Relaxed crystal structures

UZr3N4 (P2/c), relaxed in r2SCAN:
{"group": "P2/c", "cell": {"a": 5.747, "b": 6.571, "c": 5.687, "beta": 109.29}, "sites": [["U", "2e", 0, 0.1255, 0.25], ["Zr", "2e", 0, 0.6261, 0.25], ["Zr", "2f", 0.5, 0.3784, 0.25], ["Zr", "2f", 0.5, 0.8727, 0.25], ["N", "4g", 0.2534, 0.3765, 0.5009], ["N", "4g", 0.2613, 0.1298, 0.0027]]}

U3HfN4 (P2/c), relaxed in r2SCAN:
{"group": "P2/c", "cell": {"a": 5.984, "b": 6.751, "c": 5.81, "beta": 109.65}, "sites": [["U", "2e", 0, 0.1235, 0.25], ["U", "2e", 0, 0.6261, 0.25], ["U", "2f", 0.5, 0.376, 0.25], ["Hf", "2f", 0.5, 0.8776, 0.25], ["N", "4g", 0.268, 0.3604, 0.5135], ["N", "4g", 0.2767, 0.1164, 0.0048]]}

Mg3PuN4 (P2/c), relaxed in r2SCAN:
{"group": "P2/c", "cell": {"a": 5.541, "b": 6.256, "c": 5.667, "beta": 112.6}, "sites": [["Mg", "2e", 0, 0.1142, 0.25], ["Mg", "2e", 0, 0.631, 0.25], ["Mg", "2f", 0.5, 0.8748, 0.25], ["Pu", "2f", 0.5, 0.3636, 0.25], ["N", "4g", 0.2535, 0.13, 0.0168], ["N", "4g", 0.2662, 0.3912, 0.5112]]}

Mg3PaN4 (P2/c), relaxed in r2SCAN:
{"group": "P2/c", "cell": {"a": 5.561, "b": 6.403, "c": 5.725, "beta": 110.9}, "sites": [["Mg", "2e", 0, 0.1097, 0.25], ["Mg", "2e", 0, 0.6331, 0.25], ["Mg", "2f", 0.5, 0.8739, 0.25], ["Pa", "2f", 0.5, 0.3565, 0.25], ["N", "4g", 0.2484, 0.1237, 0.0076], ["N", "4g", 0.2588, 0.3836, 0.5072]]}

Mg3NpN4 (P2/c), relaxed in r2SCAN:
{"group": "P2/c", "cell": {"a": 5.506, "b": 6.299, "c": 5.663, "beta": 111.62}, "sites": [["Mg", "2e", 0, 0.11, 0.25], ["Mg", "2e", 0, 0.6313, 0.25], ["Mg", "2f", 0.5, 0.8742, 0.25], ["Np", "2f", 0.5, 0.3589, 0.25], ["N", "4g", 0.2528, 0.1305, 0.0138], ["N", "4g", 0.2692, 0.39, 0.5053]]}

Na3UTe4 (P2/c), relaxed in r2SCAN:
{"group": "P2/c", "cell": {"a": 7.84, "b": 9.091, "c": 7.739, "beta": 109.99}, "sites": [["Na", "2e", 0, 0.1119, 0.25], ["Na", "2e", 0, 0.6296, 0.25], ["Na", "2f", 0.5, 0.8812, 0.25], ["U", "2f", 0.5, 0.3654, 0.25], ["Te", "4g", 0.2577, 0.1422, 0.0186], ["Te", "4g", 0.2756, 0.3906, 0.4986]]}

Mg3UN4 (P2/c), relaxed in r2SCAN:
{"group": "P2/c", "cell": {"a": 5.499, "b": 6.364, "c": 5.683, "beta": 111.05}, "sites": [["Mg", "2e", 0, 0.1052, 0.25], ["Mg", "2e", 0, 0.6331, 0.25], ["Mg", "2f", 0.5, 0.8741, 0.25], ["U", "2f", 0.5, 0.3564, 0.25], ["N", "4g", 0.2522, 0.1286, 0.0107], ["N", "4g", 0.2696, 0.3903, 0.5041]]}

Mg3UN4 (P2/c), relaxed in HSE06:
{"group": "P2/c", "cell": {"a": 5.513, "b": 6.309, "c": 5.693, "beta": 111.82}, "sites": [["Mg", "2e", 0, 0.1064, 0.25], ["Mg", "2e", 0, 0.6319, 0.25], ["Mg", "2f", 0.5, 0.8732, 0.25], ["U", "2f", 0.5, 0.358, 0.25], ["N", "4g", 0.253, 0.1301, 0.0141], ["N", "4g", 0.2718, 0.3924, 0.5059]]}
